Relaxed crystal structures

Ag2Be7Te8 (P-4m2), relaxed in r2SCAN+rVV10:
{"group": "P-4m2", "cell": {"a": 4.04, "c": 23.614}, "sites": [["Ag", "1a", 0, 0, 0], ["Ag", "1b", 0.5, 0.5, 0], ["Te", "2g", 0, 0.5, 0.0874], ["Be", "2e", 0, 0, 0.1457], ["Te", "2g", 0, 0.5, 0.7954], ["Be", "2f", 0.5, 0.5, 0.2639], ["Te", "2g", 0, 0.5, 0.3229], ["Be", "2e", 0, 0, 0.3819], ["Te", "2g", 0, 0.5, 0.559], ["Be", "1c", 0.5, 0.5, 0.5]]}

AgAl3Sb2Te2 (Pmc21), relaxed in r2SCAN+rVV10:
{"group": "Pmc2_1", "cell": {"a": 4.314, "b": 15.292, "c": 7.21}, "sites": [["Ag", "2b", 0.5, 0.9121, 0], ["Te", "2b", 0.5, 0.9137, 0.3798], ["Al", "2a", 0, 0.1748, -0.0146], ["Te", "2a", 0, 0.1754, 0.3484], ["Al", "2b", 0.5, 0.4168, -0.0337], ["Sb", "2b", 0.5, 0.4196, 0.3388], ["Al", "2a", 0, 0.6628, -0.0346], ["Sb", "2a", 0, 0.666, 0.3383]]}
